Relaxed structures: P63/m Nb3Te4(11-20) on Pnma TiSi(001)

1 cell of Nb3Te4(11-20) on 3 of TiSi(001), with [0001] along [010]; the film is strained by +4.7% and −0.6% in the plane and −1.8% along its normal. The learned potential PET-MAD placed the film on the substrate, for up to three pairs of terminations. DFT then relaxed up to 6 Å on each side of the interface, with the rest of the substrate held and the rest of the film rigid, and the same atoms of each slab alone.

The interface (18 Nb, 30 Si, 24 Te and 30 Ti atoms), relaxed in r2SCAN+rVV10:
102
Lattice="3.6269 0 0 0 19.4995 0 0 0 40.96" pbc="T T F"
Si 2.719 0.216 6.513
Si 2.719 6.716 6.513
Si 2.719 13.215 6.513
Ti 0.904 1.908 6.611
Ti 0.904 8.408 6.611
Ti 0.904 14.907 6.611
Si 2.718 3.554 7.438
Si 2.718 10.054 7.438
Si 2.718 16.554 7.438
Ti 0.905 5.382 7.673
Ti 0.905 11.882 7.673
Ti 0.905 18.382 7.673
Ti 2.719 1.163 8.961
Si 0.906 2.981 8.996
Ti 2.719 7.663 8.961
Si 0.906 9.481 8.996
Ti 2.719 14.163 8.961
Si 0.906 15.981 8.996
Ti 2.72 4.403 10.121
Si 0.906 6.213 10.072
Ti 2.72 10.903 10.121
Si 0.906 12.713 10.072
Ti 2.72 17.403 10.121
Si 0.906 19.213 10.072
Ti 0.907 2.107 11.409
Ti 0.907 8.607 11.409
Ti 0.907 15.107 11.409
Si 2.72 0.286 11.491
Si 2.72 6.786 11.491
Si 2.72 13.286 11.491
Si 2.72 3.536 12.541
Si 2.72 10.036 12.541
Si 2.72 16.536 12.541
Ti 0.907 5.339 12.609
Ti 0.907 11.862 12.625
Ti 0.907 18.349 12.605
Ti 2.72 1.15 13.911
Ti 2.72 7.644 13.886
Ti 2.72 14.17 13.902
Si 0.907 2.955 14.029
Si 0.907 9.467 13.994
Si 0.907 15.978 13.973
Si 0.907 6.149 14.993
Ti 2.72 10.983 15.045
Si 0.907 12.792 15.041
Si 0.907 19.246 15.003
Ti 2.72 17.432 15.062
Ti 2.72 4.294 15.253
Si 2.72 6.722 16.381
Ti 0.907 8.586 16.42
Ti 0.907 15.185 16.392
Si 2.72 0.266 16.483
Ti 0.907 2.117 16.514
Si 2.721 13.37 16.536
Si 2.721 10.133 17.392
Ti 0.907 18.192 17.425
Ti 0.907 5.301 17.528
Ti 0.907 11.89 17.559
Si 2.721 16.505 17.556
Si 2.721 3.448 17.873
Nb 2.721 7.619 18.664
Te 0.907 0.531 19.418
Te 0.907 9.57 19.45
Te 0.908 13.883 19.827
Nb 2.721 11.788 19.935
Nb 0.907 3.211 19.968
Te 0.907 6.094 20.148
Nb 2.72 1.124 21.411
Te 2.721 17.652 21.567
Te 2.72 3.775 22.093
Te 2.722 10.172 22.166
Nb 0.908 12.266 22.219
Nb 0.908 16.285 23.123
Te 2.722 14.053 23.607
Te 0.906 0.923 23.652
Nb 2.719 18.219 24.353
Te 0.908 10.789 24.822
Nb 2.719 2.734 25.188
Te 0.908 4.751 25.847
Nb 0.912 13.42 25.841
Te 0.907 16.698 25.814
Te 2.719 0.495 26.847
Nb 2.722 11.338 26.849
Te 2.723 8.051 26.885
Nb 0.905 2.513 27.511
Te 2.723 13.962 27.871
Nb 0.91 6.527 28.347
Te 2.724 4.232 29.04
Te 0.912 10.741 29.058
Nb 2.719 8.478 29.628
Te 0.908 0.736 29.964
Nb 2.72 12.604 30.438
Te 0.907 14.776 30.814
Nb 0.909 3.265 31.141
Te 0.906 6.981 31.107
Nb 2.722 1.237 31.968
Te 2.721 10.614 32.43
Nb 0.906 12.721 32.665
Te 2.727 18.011 33.026
Te 2.722 3.674 33.216
Nb 0.914 15.923 33.253
Te 2.724 14.196 34.538

The strained slab of P63/m Nb3Te4(11-20) alone (18 Nb and 24 Te atoms), relaxed in r2SCAN+rVV10:
42
Lattice="3.6269 0 0 0 19.4995 0 0 0 30.24" pbc="T T F"
Te 0.911 10.575 6.979
Te 0.908 1.545 8.171
Nb 2.724 8.829 8.191
Te 0.91 6.755 8.467
Nb 2.724 12.098 8.816
Te 0.91 14.204 9.037
Nb 0.908 3.941 9.442
Nb 2.722 1.903 10.27
Te 2.723 17.885 10.363
Te 2.724 9.99 10.626
Nb 0.91 12.161 10.984
Te 2.722 4.428 11.453
Nb 0.909 16.365 11.84
Te 0.908 1.09 12.434
Te 2.724 14.077 12.414
Nb 2.721 18.293 13.131
Te 0.909 10.863 13.6
Nb 2.721 2.808 13.966
Te 0.909 4.825 14.625
Nb 0.913 13.494 14.619
Te 0.909 16.772 14.593
Te 2.72 0.569 15.626
Nb 2.724 11.411 15.627
Te 2.724 8.125 15.664
Nb 0.907 2.587 16.289
Te 2.725 14.036 16.649
Nb 0.912 6.601 17.125
Te 2.725 4.306 17.818
Te 0.913 10.815 17.836
Nb 2.721 8.552 18.406
Te 0.91 0.81 18.742
Nb 2.722 12.678 19.216
Te 0.908 14.85 19.592
Nb 0.91 3.339 19.919
Te 0.908 7.055 19.885
Nb 2.724 1.311 20.746
Te 2.723 10.688 21.208
Nb 0.908 12.794 21.443
Te 2.728 18.084 21.805
Te 2.724 3.748 21.995
Nb 0.916 15.996 22.032
Te 2.726 14.27 23.317
